Relaxed structures from a DFT study of these cases:
- RuO4 adsorbed on a full inhibitor layer of HCOOH (bound by HCOOH → CHO2* + ½ H2; 7.6 per nm²) on bare Ru(0001)
- the reaction RuO4 → RuO3* + O* at a full inhibitor layer of HCOOH (bound by HCOOH → CHO2* + ½ H2; 7.6 per nm²) on bare Ru(0001)
- the reaction [CO2]H* + RuO4 → [CO2]ORuO2(OH)* at a full inhibitor layer of HCOOH (bound by HCOOH → CHO2* + ½ H2; 7.6 per nm²) on bare Ru(0001)
- RuO4 adsorbed on a full inhibitor layer of HCOOH (bound by HCOOH → CHO2* + ½ H2; 7.6 per nm²), less one molecule per cell, on bare Ru(0001)
- the reaction RuO4 → RuO3* + O* at a full inhibitor layer of HCOOH (bound by HCOOH → CHO2* + ½ H2; 7.6 per nm²), less one molecule per cell, on bare Ru(0001)

They can include metastable forms and reference structures, such as a clean host or a free molecule. Learned potentials proposed many of the starting structures, and made any amorphous part.

A slab (C12H12O28Ru101), relaxed in r2SCAN+rVV10 with the first 50 atoms held:
153
Lattice="13.485 0 0 -6.7425 11.6784 0 0 0 25" pbc="T T F"
Ru 0 1.557 6
Ru 2.697 1.557 6
Ru 5.394 1.557 6
Ru 8.091 1.557 6
Ru 10.788 1.557 6
Ru -1.349 3.893 6
Ru 1.348 3.893 6
Ru 4.045 3.893 6
Ru 6.742 3.893 6
Ru 9.439 3.893 6
Ru -2.697 6.229 6
Ru 0 6.229 6
Ru 2.697 6.229 6
Ru 5.394 6.229 6
Ru 8.091 6.229 6
Ru -4.046 8.564 6
Ru -1.349 8.564 6
Ru 1.348 8.564 6
Ru 4.045 8.564 6
Ru 6.742 8.564 6
Ru -5.394 10.9 6
Ru -2.697 10.9 6
Ru 0 10.9 6
Ru 2.697 10.9 6
Ru 5.394 10.9 6
Ru 1.348 0.779 8.126
Ru 4.045 0.779 8.126
Ru 6.742 0.779 8.126
Ru 9.439 0.779 8.126
Ru 12.136 0.779 8.126
Ru 0 3.114 8.126
Ru 2.697 3.114 8.126
Ru 5.394 3.114 8.126
Ru 8.091 3.114 8.126
Ru 10.788 3.114 8.126
Ru -1.349 5.45 8.126
Ru 1.348 5.45 8.126
Ru 4.045 5.45 8.126
Ru 6.742 5.45 8.126
Ru 9.439 5.45 8.126
Ru -2.697 7.786 8.126
Ru 0 7.786 8.126
Ru 2.697 7.786 8.126
Ru 5.394 7.786 8.126
Ru 8.091 7.786 8.126
Ru -4.046 10.121 8.126
Ru -1.349 10.121 8.126
Ru 1.348 10.121 8.126
Ru 4.045 10.121 8.126
Ru 6.742 10.121 8.126
Ru 2.702 1.556 10.248
Ru 8.094 1.564 10.249
Ru 10.795 1.563 10.248
Ru -1.345 3.887 10.247
Ru 4.044 3.893 10.249
Ru -2.695 6.223 10.245
Ru 5.393 6.226 10.243
Ru -4.05 8.559 10.248
Ru 6.736 8.561 10.246
Ru -5.389 10.895 10.249
Ru 2.693 10.906 10.248
Ru 5.394 10.903 10.249
Ru 0.008 1.56 10.251
Ru 5.388 1.56 10.252
Ru 1.35 3.897 10.261
Ru 6.739 3.889 10.253
Ru 9.439 3.891 10.255
Ru 0.01 6.23 10.254
Ru 2.701 6.244 10.266
Ru 8.092 6.226 10.25
Ru -1.346 8.561 10.252
Ru 1.352 8.565 10.264
Ru 4.029 8.558 10.258
Ru -2.699 10.898 10.258
Ru -0.002 10.896 10.254
Ru 1.356 0.733 12.285
Ru 4.055 0.76 12.295
Ru 6.776 0.764 12.28
Ru 9.484 0.802 12.285
Ru 12.128 0.798 12.285
Ru 0.025 3.108 12.301
Ru 2.684 3.081 12.296
Ru 5.401 3.112 12.297
Ru 8.063 3.119 12.297
Ru 10.788 3.146 12.292
Ru 4.047 5.45 12.288
Ru 9.46 5.435 12.289
Ru -1.316 5.458 12.278
Ru 1.397 5.454 12.303
Ru 6.741 5.47 12.283
Ru -2.718 7.786 12.278
Ru -0.015 7.769 12.297
Ru 5.356 7.801 12.284
Ru 8.057 7.758 12.286
Ru -4.043 10.07 12.292
Ru -1.358 10.134 12.292
Ru 4.059 10.112 12.279
Ru 6.758 10.131 12.276
Ru 1.344 10.152 12.289
Ru 2.637 7.837 12.399
O 1.29 0.492 14.346
O 7.019 0.653 14.346
O 9.726 0.829 14.346
O 11.967 0.854 14.347
O 2.481 2.919 14.344
O 5.583 3.102 14.345
O 10.708 3.353 14.346
O 3.928 5.452 14.33
O -1.186 5.586 14.338
O 6.763 5.654 14.339
O 7.92 7.573 14.348
O -2.844 7.867 14.338
O 2.431 8.018 14.349
O 5.243 7.987 14.333
O 4.219 9.982 14.318
O -1.462 10.333 14.342
O 6.866 10.26 14.338
O 4.149 0.6 14.352
O 0.228 3.057 14.352
O 7.836 3.151 14.358
O 9.567 5.287 14.355
O 1.68 5.458 14.357
O -0.11 7.546 14.373
O -4.017 9.778 14.363
O 1.324 10.358 14.372
C 10.847 0.818 14.912
C 1.35 2.928 14.902
C 6.703 3.128 14.909
C 10.148 4.323 14.912
C 2.816 5.427 14.908
C -0.673 6.559 14.929
C 7.322 6.621 14.907
C -3.456 8.796 14.913
C 4.789 9.017 14.89
C -6.049 11.222 14.907
C -2.02 11.315 14.906
C 0.88 11.405 14.929
Ru 1.595 8.524 15.902
H 10.843 0.779 16.008
H 1.349 2.842 15.996
H 6.694 3.131 16.006
H 10.167 4.326 16.009
H 2.826 5.383 16
H -0.689 6.557 16.023
H 7.291 6.633 16.003
H -3.485 8.76 16.009
H 4.866 9.071 15.979
H -6.068 11.23 16.003
H -1.997 11.314 16.004
H 1 11.471 16.014
O 0.109 9.203 16.402
O 2.775 9.495 16.685
O 1.649 7.049 16.783

A slab (C12H12O28Ru101, net moment 0.9 μB), relaxed in r2SCAN+rVV10 with the first 50 atoms held:
153
Lattice="13.485 0 0 -6.7425 11.6784 0 0 0 25" pbc="T T F"
Ru 0 1.557 6
Ru 2.697 1.557 6
Ru 5.394 1.557 6
Ru 8.091 1.557 6
Ru 10.788 1.557 6
Ru -1.349 3.893 6
Ru 1.348 3.893 6
Ru 4.045 3.893 6
Ru 6.742 3.893 6
Ru 9.439 3.893 6
Ru -2.697 6.229 6
Ru 0 6.229 6
Ru 2.697 6.229 6
Ru 5.394 6.229 6
Ru 8.091 6.229 6
Ru -4.046 8.564 6
Ru -1.349 8.564 6
Ru 1.348 8.564 6
Ru 4.045 8.564 6
Ru 6.742 8.564 6
Ru -5.394 10.9 6
Ru -2.697 10.9 6
Ru 0 10.9 6
Ru 2.697 10.9 6
Ru 5.394 10.9 6
Ru 1.348 0.779 8.126
Ru 4.045 0.779 8.126
Ru 6.742 0.779 8.126
Ru 9.439 0.779 8.126
Ru 12.136 0.779 8.126
Ru 0 3.114 8.126
Ru 2.697 3.114 8.126
Ru 5.394 3.114 8.126
Ru 8.091 3.114 8.126
Ru 10.788 3.114 8.126
Ru -1.349 5.45 8.126
Ru 1.348 5.45 8.126
Ru 4.045 5.45 8.126
Ru 6.742 5.45 8.126
Ru 9.439 5.45 8.126
Ru -2.697 7.786 8.126
Ru 0 7.786 8.126
Ru 2.697 7.786 8.126
Ru 5.394 7.786 8.126
Ru 8.091 7.786 8.126
Ru -4.046 10.121 8.126
Ru -1.349 10.121 8.126
Ru 1.348 10.121 8.126
Ru 4.045 10.121 8.126
Ru 6.742 10.121 8.126
Ru 2.702 1.556 10.248
Ru 8.094 1.564 10.248
Ru 10.795 1.563 10.248
Ru -1.345 3.887 10.247
Ru 4.044 3.892 10.248
Ru -2.695 6.223 10.245
Ru 5.394 6.225 10.242
Ru -4.05 8.559 10.248
Ru 6.736 8.562 10.245
Ru -5.389 10.896 10.249
Ru 2.693 10.906 10.247
Ru 5.395 10.903 10.248
Ru 0.008 1.56 10.251
Ru 5.388 1.56 10.252
Ru 1.35 3.896 10.261
Ru 6.739 3.889 10.253
Ru 9.439 3.891 10.255
Ru 0.01 6.229 10.254
Ru 2.702 6.245 10.266
Ru 8.092 6.226 10.25
Ru -1.346 8.561 10.251
Ru 1.354 8.564 10.262
Ru 4.029 8.557 10.257
Ru -2.699 10.898 10.258
Ru -0.003 10.896 10.253
Ru 1.356 0.733 12.286
Ru 4.055 0.76 12.296
Ru 6.776 0.764 12.28
Ru 9.484 0.803 12.284
Ru 12.127 0.798 12.286
Ru 0.025 3.109 12.301
Ru 2.684 3.081 12.295
Ru 5.4 3.113 12.297
Ru 8.063 3.119 12.298
Ru 10.788 3.145 12.292
Ru 4.047 5.45 12.288
Ru 9.46 5.434 12.29
Ru -1.316 5.459 12.279
Ru 1.396 5.454 12.301
Ru 6.741 5.469 12.283
Ru -2.717 7.785 12.278
Ru -0.014 7.769 12.296
Ru 5.357 7.801 12.283
Ru 8.056 7.759 12.286
Ru -4.043 10.07 12.292
Ru -1.358 10.134 12.29
Ru 4.059 10.112 12.278
Ru 6.758 10.131 12.276
Ru 1.345 10.151 12.288
Ru 2.634 7.838 12.399
O 1.29 0.492 14.345
O 7.02 0.651 14.345
O 9.725 0.828 14.344
O 11.966 0.851 14.346
O 2.482 2.919 14.343
O 5.583 3.102 14.344
O 10.709 3.353 14.345
O 3.925 5.456 14.328
O -1.183 5.588 14.336
O 6.763 5.654 14.338
O 7.918 7.574 14.347
O -2.844 7.867 14.337
O 2.446 8.007 14.344
O 5.243 7.987 14.329
O 4.218 9.981 14.313
O -1.462 10.332 14.338
O 6.865 10.259 14.338
O 4.149 0.6 14.352
O 0.23 3.057 14.352
O 7.836 3.151 14.357
O 9.568 5.287 14.355
O 1.677 5.457 14.352
O -0.108 7.549 14.373
O -4.017 9.778 14.363
O 1.322 10.355 14.368
C 10.846 0.814 14.912
C 1.351 2.93 14.902
C 6.703 3.128 14.909
C 10.15 4.323 14.912
C 2.813 5.441 14.905
C -0.666 6.558 14.929
C 7.32 6.622 14.907
C -3.455 8.796 14.913
C 4.774 9.01 14.888
C -6.05 11.221 14.906
C -2.018 11.314 14.904
C 0.882 11.403 14.927
Ru 1.575 8.53 15.897
H 10.841 0.768 16.007
H 1.352 2.847 15.996
H 6.694 3.13 16.006
H 10.171 4.328 16.008
H 2.82 5.421 15.998
H -0.672 6.551 16.023
H 7.286 6.636 16.003
H -3.481 8.761 16.009
H 4.829 9.055 15.979
H -6.068 11.229 16.003
H -1.992 11.312 16.002
H 1.008 11.469 16.011
O 0.099 9.212 16.416
O 2.769 9.49 16.688
O 1.639 7.048 16.781

A slab (C12H12O28Ru101), relaxed in r2SCAN+rVV10 with the first 50 atoms held:
153
Lattice="13.485 0 0 -6.7425 11.6784 0 0 0 25" pbc="T T F"
Ru 0 1.557 6
Ru 2.697 1.557 6
Ru 5.394 1.557 6
Ru 8.091 1.557 6
Ru 10.788 1.557 6
Ru -1.349 3.893 6
Ru 1.348 3.893 6
Ru 4.045 3.893 6
Ru 6.742 3.893 6
Ru 9.439 3.893 6
Ru -2.697 6.229 6
Ru 0 6.229 6
Ru 2.697 6.229 6
Ru 5.394 6.229 6
Ru 8.091 6.229 6
Ru -4.046 8.564 6
Ru -1.349 8.564 6
Ru 1.348 8.564 6
Ru 4.045 8.564 6
Ru 6.742 8.564 6
Ru -5.394 10.9 6
Ru -2.697 10.9 6
Ru 0 10.9 6
Ru 2.697 10.9 6
Ru 5.394 10.9 6
Ru 1.348 0.779 8.126
Ru 4.045 0.779 8.126
Ru 6.742 0.779 8.126
Ru 9.439 0.779 8.126
Ru 12.136 0.779 8.126
Ru 0 3.114 8.126
Ru 2.697 3.114 8.126
Ru 5.394 3.114 8.126
Ru 8.091 3.114 8.126
Ru 10.788 3.114 8.126
Ru -1.349 5.45 8.126
Ru 1.348 5.45 8.126
Ru 4.045 5.45 8.126
Ru 6.742 5.45 8.126
Ru 9.439 5.45 8.126
Ru -2.697 7.786 8.126
Ru 0 7.786 8.126
Ru 2.697 7.786 8.126
Ru 5.394 7.786 8.126
Ru 8.091 7.786 8.126
Ru -4.046 10.121 8.126
Ru -1.349 10.121 8.126
Ru 1.348 10.121 8.126
Ru 4.045 10.121 8.126
Ru 6.742 10.121 8.126
Ru 2.697 1.55 10.247
Ru 4.046 3.887 10.244
Ru 0 6.216 10.24
Ru 2.713 6.228 10.238
Ru 5.4 6.224 10.24
Ru -1.356 8.559 10.24
Ru 1.36 8.575 10.228
Ru 4.049 8.565 10.244
Ru -5.399 10.894 10.249
Ru 2.696 10.914 10.25
Ru 0.003 1.558 10.253
Ru 5.391 1.553 10.251
Ru 8.09 1.562 10.254
Ru 10.789 1.568 10.257
Ru -1.348 3.89 10.261
Ru 1.347 3.885 10.251
Ru 6.741 3.889 10.25
Ru 9.442 3.897 10.262
Ru -2.686 6.236 10.284
Ru 8.098 6.228 10.252
Ru -4.032 8.552 10.282
Ru 6.743 8.559 10.251
Ru -2.696 10.893 10.277
Ru -0.008 10.889 10.277
Ru 5.39 10.902 10.251
Ru 1.335 0.726 12.288
Ru 4.03 0.784 12.289
Ru 6.778 0.76 12.3
Ru 9.469 0.802 12.295
Ru 12.114 0.793 12.288
Ru 0.02 3.106 12.301
Ru 2.676 3.082 12.288
Ru 5.403 3.112 12.294
Ru 8.063 3.122 12.296
Ru 10.794 3.155 12.305
Ru -1.294 5.441 12.328
Ru 1.4 5.434 12.272
Ru 4.055 5.439 12.279
Ru 9.461 5.439 12.305
Ru 6.738 5.466 12.281
Ru 0.155 7.72 12.266
Ru 2.666 7.806 12.274
Ru 5.34 7.801 12.281
Ru 8.05 7.761 12.3
Ru -4.087 10.092 12.312
Ru 4.033 10.101 12.283
Ru 6.733 10.125 12.285
Ru 1.371 10.157 12.306
Ru -2.772 7.747 12.41
Ru -1.366 10.228 12.382
O -1.214 8.522 13.336
O 1.328 7.828 13.883
O 3.969 0.836 14.343
O 2.457 2.933 14.337
O 5.592 3.109 14.348
O 1.705 5.413 14.343
O 3.941 5.487 14.338
O 6.728 5.637 14.338
O 5.051 7.942 14.347
O 1.213 0.482 14.351
O 7.053 0.66 14.39
O 9.69 0.829 14.364
O 11.932 0.836 14.355
O 0.207 3.058 14.362
O 7.844 3.155 14.357
O 10.761 3.395 14.381
O 9.536 5.277 14.37
O -0.988 5.966 14.403
O 7.748 7.628 14.358
O -4.075 9.832 14.386
O 3.983 9.911 14.352
O 6.76 10.26 14.352
O -1.587 10.632 14.439
O -3.172 7.774 14.492
O 1.169 10.28 14.559
C 10.815 0.824 14.922
C 1.336 2.929 14.901
C 6.712 3.145 14.909
C 10.135 4.333 14.935
C 2.825 5.483 14.908
C 7.209 6.642 14.912
C 4.534 8.932 14.92
C -6.141 11.22 14.911
C -3.631 8.818 14.993
C 0.757 11.386 15.049
C -2.209 11.586 14.957
C -0.517 5.754 15.531
Ru 0.728 8.402 15.604
H 10.818 0.811 16.019
H 1.345 2.834 15.996
H 6.706 3.164 16.006
H 10.123 4.332 16.033
H -0.669 4.772 16.004
H 2.821 5.558 16.003
H 7.151 6.658 16.007
H 4.537 8.934 16.014
H -6.165 11.237 16.009
H -3.649 8.866 16.091
H 0.776 11.477 16.141
H -2.252 11.608 16.055
O 0.125 6.575 16.272
O -0.669 9.073 16.272
O 2.203 8.271 16.473

A slab (C12H12O28Ru101, net moment 2 μB), relaxed in r2SCAN+rVV10 with the first 50 atoms held:
153
Lattice="13.485 0 0 -6.7425 11.6784 0 0 0 25" pbc="T T F"
Ru 0 1.557 6
Ru 2.697 1.557 6
Ru 5.394 1.557 6
Ru 8.091 1.557 6
Ru 10.788 1.557 6
Ru -1.349 3.893 6
Ru 1.348 3.893 6
Ru 4.045 3.893 6
Ru 6.742 3.893 6
Ru 9.439 3.893 6
Ru -2.697 6.229 6
Ru 0 6.229 6
Ru 2.697 6.229 6
Ru 5.394 6.229 6
Ru 8.091 6.229 6
Ru -4.046 8.564 6
Ru -1.349 8.564 6
Ru 1.348 8.564 6
Ru 4.045 8.564 6
Ru 6.742 8.564 6
Ru -5.394 10.9 6
Ru -2.697 10.9 6
Ru 0 10.9 6
Ru 2.697 10.9 6
Ru 5.394 10.9 6
Ru 1.348 0.779 8.126
Ru 4.045 0.779 8.126
Ru 6.742 0.779 8.126
Ru 9.439 0.779 8.126
Ru 12.136 0.779 8.126
Ru 0 3.114 8.126
Ru 2.697 3.114 8.126
Ru 5.394 3.114 8.126
Ru 8.091 3.114 8.126
Ru 10.788 3.114 8.126
Ru -1.349 5.45 8.126
Ru 1.348 5.45 8.126
Ru 4.045 5.45 8.126
Ru 6.742 5.45 8.126
Ru 9.439 5.45 8.126
Ru -2.697 7.786 8.126
Ru 0 7.786 8.126
Ru 2.697 7.786 8.126
Ru 5.394 7.786 8.126
Ru 8.091 7.786 8.126
Ru -4.046 10.121 8.126
Ru -1.349 10.121 8.126
Ru 1.348 10.121 8.126
Ru 4.045 10.121 8.126
Ru 6.742 10.121 8.126
Ru 2.697 1.55 10.247
Ru 4.046 3.886 10.244
Ru 0 6.216 10.243
Ru 2.712 6.228 10.239
Ru 5.4 6.224 10.24
Ru -1.355 8.558 10.24
Ru 1.359 8.575 10.231
Ru 4.048 8.565 10.246
Ru -5.399 10.894 10.249
Ru 2.697 10.914 10.249
Ru 0.004 1.558 10.253
Ru 5.391 1.553 10.251
Ru 8.091 1.562 10.253
Ru 10.789 1.568 10.257
Ru -1.348 3.89 10.262
Ru 1.347 3.886 10.251
Ru 6.741 3.889 10.251
Ru 9.443 3.896 10.262
Ru -2.686 6.234 10.283
Ru 8.099 6.227 10.252
Ru -4.033 8.552 10.281
Ru 6.743 8.559 10.251
Ru -2.696 10.893 10.277
Ru -0.008 10.889 10.275
Ru 5.39 10.902 10.252
Ru 1.336 0.726 12.289
Ru 4.03 0.784 12.29
Ru 6.779 0.76 12.299
Ru 9.47 0.803 12.295
Ru 12.115 0.794 12.288
Ru 0.021 3.106 12.302
Ru 2.676 3.081 12.288
Ru 5.403 3.112 12.294
Ru 8.063 3.121 12.296
Ru 10.794 3.155 12.305
Ru -1.294 5.441 12.328
Ru 1.402 5.434 12.273
Ru 4.057 5.438 12.277
Ru 9.462 5.438 12.305
Ru 6.739 5.466 12.281
Ru 0.153 7.723 12.268
Ru 2.666 7.807 12.274
Ru 5.341 7.8 12.282
Ru 8.05 7.762 12.3
Ru -4.086 10.092 12.311
Ru 4.033 10.1 12.284
Ru 6.734 10.125 12.285
Ru 1.374 10.161 12.304
Ru -2.777 7.745 12.406
Ru -1.367 10.229 12.377
O -1.222 8.522 13.325
O 1.318 7.84 13.919
O 3.974 0.829 14.344
O 2.458 2.93 14.338
O 5.593 3.108 14.348
O 1.712 5.411 14.339
O 3.948 5.481 14.339
O 6.732 5.635 14.338
O 5.059 7.94 14.35
O 1.215 0.482 14.351
O 7.052 0.657 14.39
O 9.691 0.829 14.364
O 11.933 0.836 14.355
O 0.207 3.059 14.363
O 7.845 3.153 14.357
O 10.765 3.395 14.381
O 9.539 5.276 14.371
O -0.981 5.973 14.409
O 7.751 7.626 14.358
O -4.072 9.831 14.386
O 3.985 9.907 14.357
O 6.761 10.259 14.352
O -1.583 10.623 14.433
O -3.17 7.773 14.49
O 1.18 10.282 14.541
C 10.816 0.824 14.922
C 1.337 2.925 14.902
C 6.714 3.143 14.909
C 10.14 4.334 14.935
C 2.832 5.471 14.905
C 7.215 6.64 14.912
C 4.542 8.93 14.922
C -6.139 11.219 14.912
C -3.624 8.818 14.993
C 0.757 11.381 15.043
C -2.202 11.576 14.954
C -0.498 5.77 15.532
Ru 0.787 8.42 15.622
H 10.819 0.813 16.02
H 1.345 2.827 15.996
H 6.707 3.161 16.006
H 10.131 4.335 16.033
H -0.657 4.799 16.023
H 2.826 5.528 16.002
H 7.16 6.655 16.007
H 4.544 8.931 16.018
H -6.162 11.235 16.009
H -3.635 8.869 16.09
H 0.771 11.458 16.135
H -2.241 11.596 16.052
O 0.169 6.589 16.255
O -0.614 9.112 16.326
O 2.142 8.45 16.672

A slab (C12H12O28Ru101), relaxed in r2SCAN+rVV10 with the first 50 atoms held:
153
Lattice="13.485 0 0 -6.7425 11.6784 0 0 0 25" pbc="T T F"
Ru 0 1.557 6
Ru 2.697 1.557 6
Ru 5.394 1.557 6
Ru 8.091 1.557 6
Ru 10.788 1.557 6
Ru -1.349 3.893 6
Ru 1.348 3.893 6
Ru 4.045 3.893 6
Ru 6.742 3.893 6
Ru 9.439 3.893 6
Ru -2.697 6.229 6
Ru 0 6.229 6
Ru 2.697 6.229 6
Ru 5.394 6.229 6
Ru 8.091 6.229 6
Ru -4.046 8.564 6
Ru -1.349 8.564 6
Ru 1.348 8.564 6
Ru 4.045 8.564 6
Ru 6.742 8.564 6
Ru -5.394 10.9 6
Ru -2.697 10.9 6
Ru 0 10.9 6
Ru 2.697 10.9 6
Ru 5.394 10.9 6
Ru 1.348 0.779 8.126
Ru 4.045 0.779 8.126
Ru 6.742 0.779 8.126
Ru 9.439 0.779 8.126
Ru 12.136 0.779 8.126
Ru 0 3.114 8.126
Ru 2.697 3.114 8.126
Ru 5.394 3.114 8.126
Ru 8.091 3.114 8.126
Ru 10.788 3.114 8.126
Ru -1.349 5.45 8.126
Ru 1.348 5.45 8.126
Ru 4.045 5.45 8.126
Ru 6.742 5.45 8.126
Ru 9.439 5.45 8.126
Ru -2.697 7.786 8.126
Ru 0 7.786 8.126
Ru 2.697 7.786 8.126
Ru 5.394 7.786 8.126
Ru 8.091 7.786 8.126
Ru -4.046 10.121 8.126
Ru -1.349 10.121 8.126
Ru 1.348 10.121 8.126
Ru 4.045 10.121 8.126
Ru 6.742 10.121 8.126
Ru 4.047 3.886 10.248
Ru 5.399 6.222 10.239
Ru 1.347 8.568 10.238
Ru 4.042 8.572 10.245
Ru 6.739 8.566 10.249
Ru 0.005 1.561 10.254
Ru 2.7 1.558 10.252
Ru 5.389 1.554 10.254
Ru 8.093 1.56 10.254
Ru 10.794 1.564 10.254
Ru -1.346 3.892 10.254
Ru 1.347 3.898 10.265
Ru 6.74 3.887 10.254
Ru 9.44 3.891 10.258
Ru -2.693 6.224 10.253
Ru 0.004 6.229 10.257
Ru 2.702 6.223 10.251
Ru 8.093 6.227 10.253
Ru -4.052 8.562 10.251
Ru -1.346 8.563 10.253
Ru -5.396 10.896 10.257
Ru -2.702 10.898 10.263
Ru -0.001 10.892 10.258
Ru 2.696 10.907 10.253
Ru 5.392 10.903 10.261
Ru 2.686 7.792 12.242
Ru 1.35 0.74 12.288
Ru 6.78 0.749 12.292
Ru 4.051 0.76 12.298
Ru 9.48 0.8 12.293
Ru 12.122 0.798 12.293
Ru 0.023 3.117 12.305
Ru 2.682 3.096 12.302
Ru 5.406 3.099 12.297
Ru 8.063 3.114 12.301
Ru 10.789 3.153 12.298
Ru 4.052 5.441 12.277
Ru 9.46 5.437 12.295
Ru -1.305 5.478 12.3
Ru 1.4 5.478 12.302
Ru 6.745 5.466 12.282
Ru -2.724 7.792 12.283
Ru 0 7.792 12.29
Ru 5.351 7.8 12.266
Ru 8.053 7.761 12.289
Ru -4.054 10.075 12.295
Ru -1.365 10.132 12.305
Ru 1.348 10.125 12.288
Ru 4.039 10.101 12.3
Ru 6.74 10.132 12.304
O 1.285 0.512 14.336
O 7.024 0.57 14.35
O 9.704 0.834 14.349
O 5.589 3.079 14.341
O 3.955 5.466 14.341
O 6.764 5.639 14.338
O -0.091 7.701 14.345
O -2.883 7.881 14.346
O 5.083 7.871 14.3
O 1.307 10.249 14.335
O 4.135 0.612 14.352
O 11.944 0.848 14.353
O 2.477 3.012 14.356
O 0.225 3.118 14.361
O 7.841 3.128 14.36
O 10.735 3.379 14.353
O 9.575 5.301 14.361
O -1.116 5.696 14.358
O 1.724 5.702 14.381
O 7.857 7.594 14.353
O -4.061 9.79 14.363
O 3.993 9.837 14.384
O -1.498 10.328 14.38
O 6.797 10.307 14.397
C 10.823 0.854 14.921
C 1.347 3.017 14.914
C 6.708 3.106 14.909
C 10.169 4.345 14.919
C 2.86 5.603 14.925
C 7.282 6.626 14.911
C -0.612 6.707 14.911
C -3.51 8.803 14.915
C 4.413 8.76 14.902
C -6.056 11.261 14.927
C -2.045 11.329 14.921
C 0.853 11.269 14.906
H 10.822 0.865 16.015
H 1.349 2.954 16.009
H 6.693 3.12 16.005
H 10.195 4.353 16.016
H 2.888 5.653 16.021
H 7.23 6.646 16.006
H -0.623 6.72 16.007
H -3.568 8.757 16.01
H -6.031 11.292 16.023
H 0.946 11.298 15.997
H -2.031 11.356 16.019
O 4.098 8.454 16.146
H 5.677 10.213 16.151
O 5.394 10.585 17.006
O 2.505 10.656 17.508
Ru 3.876 9.675 17.635
O 4.287 8.828 19.033

A slab (C12H12O28Ru101, net moment 0.5 μB), relaxed in r2SCAN+rVV10 with the first 50 atoms held:
153
Lattice="13.485 0 0 -6.7425 11.6784 0 0 0 25" pbc="T T F"
Ru 0 1.557 6
Ru 2.697 1.557 6
Ru 5.394 1.557 6
Ru 8.091 1.557 6
Ru 10.788 1.557 6
Ru -1.349 3.893 6
Ru 1.348 3.893 6
Ru 4.045 3.893 6
Ru 6.742 3.893 6
Ru 9.439 3.893 6
Ru -2.697 6.229 6
Ru 0 6.229 6
Ru 2.697 6.229 6
Ru 5.394 6.229 6
Ru 8.091 6.229 6
Ru -4.046 8.564 6
Ru -1.349 8.564 6
Ru 1.348 8.564 6
Ru 4.045 8.564 6
Ru 6.742 8.564 6
Ru -5.394 10.9 6
Ru -2.697 10.9 6
Ru 0 10.9 6
Ru 2.697 10.9 6
Ru 5.394 10.9 6
Ru 1.348 0.779 8.126
Ru 4.045 0.779 8.126
Ru 6.742 0.779 8.126
Ru 9.439 0.779 8.126
Ru 12.136 0.779 8.126
Ru 0 3.114 8.126
Ru 2.697 3.114 8.126
Ru 5.394 3.114 8.126
Ru 8.091 3.114 8.126
Ru 10.788 3.114 8.126
Ru -1.349 5.45 8.126
Ru 1.348 5.45 8.126
Ru 4.045 5.45 8.126
Ru 6.742 5.45 8.126
Ru 9.439 5.45 8.126
Ru -2.697 7.786 8.126
Ru 0 7.786 8.126
Ru 2.697 7.786 8.126
Ru 5.394 7.786 8.126
Ru 8.091 7.786 8.126
Ru -4.046 10.121 8.126
Ru -1.349 10.121 8.126
Ru 1.348 10.121 8.126
Ru 4.045 10.121 8.126
Ru 6.742 10.121 8.126
Ru 4.047 3.886 10.249
Ru 5.399 6.223 10.24
Ru 1.347 8.567 10.238
Ru 4.043 8.572 10.245
Ru 6.738 8.566 10.25
Ru 0.005 1.561 10.253
Ru 2.7 1.559 10.252
Ru 5.389 1.555 10.254
Ru 8.093 1.561 10.253
Ru 10.794 1.564 10.254
Ru -1.346 3.892 10.253
Ru 1.348 3.898 10.265
Ru 6.74 3.887 10.255
Ru 9.44 3.892 10.257
Ru -2.693 6.224 10.253
Ru 0.004 6.229 10.257
Ru 2.702 6.223 10.252
Ru 8.093 6.227 10.253
Ru -4.052 8.562 10.25
Ru -1.346 8.563 10.253
Ru -5.396 10.896 10.256
Ru -2.701 10.898 10.263
Ru -0.001 10.891 10.257
Ru 2.696 10.907 10.253
Ru 5.392 10.902 10.26
Ru 2.686 7.793 12.244
Ru 1.35 0.74 12.286
Ru 6.78 0.748 12.291
Ru 4.051 0.761 12.298
Ru 9.48 0.8 12.292
Ru 12.122 0.799 12.292
Ru 0.023 3.118 12.305
Ru 2.682 3.095 12.304
Ru 5.407 3.098 12.301
Ru 8.064 3.114 12.3
Ru 10.79 3.154 12.297
Ru 4.052 5.439 12.279
Ru 9.46 5.437 12.295
Ru -1.306 5.478 12.3
Ru 1.4 5.479 12.303
Ru 6.745 5.465 12.284
Ru -2.725 7.791 12.283
Ru 0 7.792 12.29
Ru 5.349 7.802 12.27
Ru 8.051 7.761 12.29
Ru -4.054 10.074 12.294
Ru -1.365 10.132 12.305
Ru 1.348 10.124 12.287
Ru 4.04 10.102 12.3
Ru 6.74 10.132 12.303
O 1.29 0.511 14.333
O 7.023 0.566 14.346
O 9.704 0.838 14.344
O 11.944 0.852 14.348
O 5.598 3.068 14.346
O 3.955 5.46 14.34
O 6.762 5.637 14.338
O -0.092 7.702 14.344
O -2.884 7.878 14.346
O 5.069 7.876 14.3
O 1.306 10.246 14.332
O 4.132 0.61 14.35
O 2.474 3.008 14.358
O 0.222 3.113 14.359
O 7.849 3.121 14.357
O 10.737 3.381 14.351
O 9.574 5.301 14.361
O -1.116 5.696 14.358
O 1.724 5.702 14.38
O 7.852 7.594 14.352
O -4.062 9.788 14.362
O 3.998 9.853 14.376
O -1.5 10.326 14.379
O 6.801 10.307 14.392
C 10.823 0.861 14.917
C 1.343 3.002 14.914
C 6.719 3.079 14.911
C 10.17 4.346 14.919
C 2.86 5.6 14.925
C 7.274 6.628 14.911
C -0.613 6.708 14.91
C -3.512 8.801 14.915
C 4.424 8.784 14.912
C -6.048 11.258 14.924
C -2.051 11.326 14.92
C 0.85 11.264 14.905
H 10.823 0.876 16.011
H 1.339 2.915 16.008
H 6.714 3.052 16.007
H 10.197 4.353 16.015
H 2.888 5.652 16.021
H -0.623 6.722 16.007
H 7.213 6.653 16.005
H -3.571 8.755 16.01
H -6.015 11.284 16.019
H -2.044 11.35 16.018
H 0.94 11.293 15.995
O 4.154 8.514 16.164
H 5.677 10.28 16.16
O 5.397 10.677 17.004
O 2.506 10.793 17.468
Ru 3.859 9.782 17.623
O 4.212 8.956 19.053
